Relaxed surfaces of MoPO5 (P4/n)

Miller indices refer to the conventional cell with roughly a = 6.2 Å, c = 4.3 Å. A slab's termination, or an adsorbate's site, needn't be the most stable one. Unless it was free, the lattice is the bulk crystal's, which may come from another functional.

A (001) slab with H2O added as an adsorbate (2 H, 4 Mo, 21 O and 4 P atoms, net moment 4 μB), relaxed in r2SCAN+U with the first 8 atoms held:
31
Lattice="6.2006 0 0 0 6.2006 0 0 0 24.8187" pbc="T T F"
O 1.548 1.556 5.958
Mo 1.55 1.552 7.603
O 3.46 1.178 8.058
O 5.837 1.921 8.054
O 1.92 3.464 8.059
O 1.179 5.84 8.056
P 4.65 1.551 8.936
P 1.549 4.652 8.939
O 5.001 0.346 9.826
O 4.3 2.757 9.825
O 0.344 4.301 9.828
O 2.752 5.004 9.831
Mo 4.649 4.652 10.336
O 1.549 1.548 10.472
O 4.657 4.658 11.995
Mo 1.543 1.563 12.137
O 5.86 1.264 12.666
O 3.427 1.85 12.678
O 1.205 3.45 12.682
O 1.865 5.876 12.693
P 4.645 1.552 13.559
P 1.538 4.659 13.575
O 4.362 0.321 14.426
O 4.942 2.765 14.446
O 2.77 4.279 14.413
O 0.322 5.008 14.446
Mo 4.627 4.655 15.108
H 0.058 3.357 16.327
O 5.547 3.935 16.634
O 3.723 5.35 16.606
H 4.122 5.016 17.422

A (001) slab with H2O added as an adsorbate (2 H, 4 Mo, 21 O and 4 P atoms, net moment 4 μB), relaxed in r2SCAN+U with the first 8 atoms held:
31
Lattice="6.2006 0 0 0 6.2006 0 0 0 24.8187" pbc="T T F"
O 1.548 1.556 5.958
Mo 1.55 1.552 7.603
O 3.46 1.178 8.058
O 5.837 1.921 8.054
O 1.92 3.464 8.059
O 1.179 5.84 8.056
P 4.65 1.551 8.936
P 1.549 4.652 8.939
O 5.004 0.337 9.82
O 4.298 2.763 9.824
O 0.336 4.296 9.822
O 2.763 5.004 9.823
O 1.553 1.547 10.335
Mo 4.65 4.653 10.337
Mo 1.546 1.532 12.011
O 4.647 4.666 12.012
O 1.17 5.794 12.338
O 3.459 1.142 12.421
O 5.826 1.929 12.385
O 1.948 3.436 12.431
P 4.642 1.574 13.281
P 1.542 4.64 13.272
O 5.045 0.421 14.224
O 4.263 2.765 14.159
O 0.361 4.303 14.183
O 2.715 5.079 14.176
O 1.512 1.431 14.415
Mo 4.643 4.67 14.587
H 2.115 0.72 14.684
H 0.635 1.133 14.71
O 4.628 4.664 16.235

A (001) slab with NH3 added as an adsorbate (3 H, 4 Mo, 1 N, 20 O and 4 P atoms, net moment 4 μB), relaxed in r2SCAN+U with the first 8 atoms held:
32
Lattice="6.2006 0 0 0 6.2006 0 0 0 24.8187" pbc="T T F"
O 1.548 1.556 5.958
Mo 1.55 1.552 7.603
O 3.46 1.178 8.058
O 5.837 1.921 8.054
O 1.92 3.464 8.059
O 1.179 5.84 8.056
P 4.65 1.551 8.936
P 1.549 4.652 8.939
O 5.003 0.337 9.821
O 4.298 2.768 9.817
O 0.336 4.3 9.823
O 2.763 5.006 9.823
O 1.551 1.555 10.327
Mo 4.65 4.653 10.336
Mo 1.552 1.554 12.009
O 4.649 4.653 12.014
O 3.474 1.161 12.37
O 5.827 1.956 12.358
O 1.948 3.476 12.375
O 1.154 5.831 12.359
P 4.657 1.555 13.246
P 1.554 4.661 13.248
O 5.046 0.381 14.156
O 4.279 2.727 14.169
O 0.379 4.286 14.168
O 2.724 5.05 14.161
N 1.524 1.591 14.463
Mo 4.646 4.665 14.548
H 2.441 1.82 14.837
H 0.897 2.327 14.776
H 1.216 0.731 14.901
O 4.644 4.664 16.2

A (001) slab with NH3 added as an adsorbate (3 H, 4 Mo, 1 N, 20 O and 4 P atoms, net moment 4 μB), relaxed in r2SCAN+U with the first 8 atoms held:
32
Lattice="6.2006 0 0 0 6.2006 0 0 0 24.8187" pbc="T T F"
O 1.548 1.556 5.958
Mo 1.55 1.552 7.603
O 3.46 1.178 8.058
O 5.837 1.921 8.054
O 1.92 3.464 8.059
O 1.179 5.84 8.056
P 4.65 1.551 8.936
P 1.549 4.652 8.939
O 5.003 0.344 9.821
O 4.298 2.762 9.817
O 0.35 4.299 9.836
O 2.752 5.007 9.832
Mo 4.65 4.654 10.333
O 1.543 1.522 10.484
O 4.646 4.661 11.992
Mo 1.573 1.505 12.149
O 3.478 1.794 12.514
O 5.893 1.18 12.594
O 1.855 5.831 12.846
O 1.315 3.376 12.854
P 4.673 1.556 13.447
P 1.565 4.61 13.731
O 4.97 2.822 14.216
O 4.33 0.353 14.335
O 2.747 4.321 14.685
O 0.369 4.897 14.654
Mo 4.64 4.725 15.166
H 4.22 2.138 16.403
H 5.764 2.561 16.619
N 4.815 2.916 16.669
O 4.582 5.445 16.676
H 4.619 3.191 17.624

A (001) slab with NH3 added as an adsorbate (3 H, 4 Mo, 1 N, 20 O and 4 P atoms, net moment 4 μB), relaxed in r2SCAN+U with the first 8 atoms held:
32
Lattice="6.2006 0 0 0 6.2006 0 0 0 24.8187" pbc="T T F"
O 1.548 1.556 5.958
Mo 1.55 1.552 7.603
O 3.46 1.178 8.058
O 5.837 1.921 8.054
O 1.92 3.464 8.059
O 1.179 5.84 8.056
P 4.65 1.551 8.936
P 1.549 4.652 8.939
O 5.002 0.337 9.821
O 4.299 2.767 9.819
O 0.336 4.301 9.824
O 2.764 5.005 9.822
O 1.553 1.552 10.327
Mo 4.65 4.652 10.336
Mo 1.55 1.55 12.01
O 4.65 4.652 12.013
O 3.47 1.155 12.378
O 5.826 1.945 12.358
O 1.947 3.474 12.365
O 1.16 5.83 12.373
P 4.657 1.548 13.249
P 1.551 4.648 13.25
O 5.046 0.378 14.162
O 4.285 2.725 14.169
O 0.377 4.266 14.163
O 2.723 5.027 14.172
N 1.579 1.586 14.469
Mo 4.659 4.658 14.554
H 2.344 2.177 14.779
H 1.754 0.665 14.859
H 0.732 1.944 14.893
O 4.655 4.656 16.207

A (001) slab (4 Mo, 20 O and 4 P atoms, net moment 4 μB), relaxed in r2SCAN+U with the first 8 atoms held:
28
Lattice="6.2006 0 0 0 6.2006 0 0 0 24.8187" pbc="T T F"
O 1.548 1.556 5.958
Mo 1.55 1.552 7.603
O 3.46 1.178 8.058
O 5.837 1.921 8.054
O 1.92 3.464 8.059
O 1.179 5.84 8.056
P 4.65 1.551 8.936
P 1.549 4.652 8.939
O 5.003 0.343 9.827
O 4.297 2.761 9.825
O 0.341 4.299 9.828
O 2.758 5.006 9.828
O 1.549 1.552 10.309
Mo 4.65 4.652 10.34
Mo 1.549 1.553 11.976
O 4.649 4.652 12.007
O 3.44 1.2 12.489
O 5.858 1.906 12.489
O 1.901 3.444 12.489
O 1.196 5.862 12.49
P 4.649 1.553 13.378
P 1.549 4.653 13.379
O 5.019 0.363 14.259
O 4.279 2.741 14.26
O 0.36 4.282 14.26
O 2.738 5.023 14.26
Mo 4.649 4.653 14.715
O 4.649 4.653 16.36
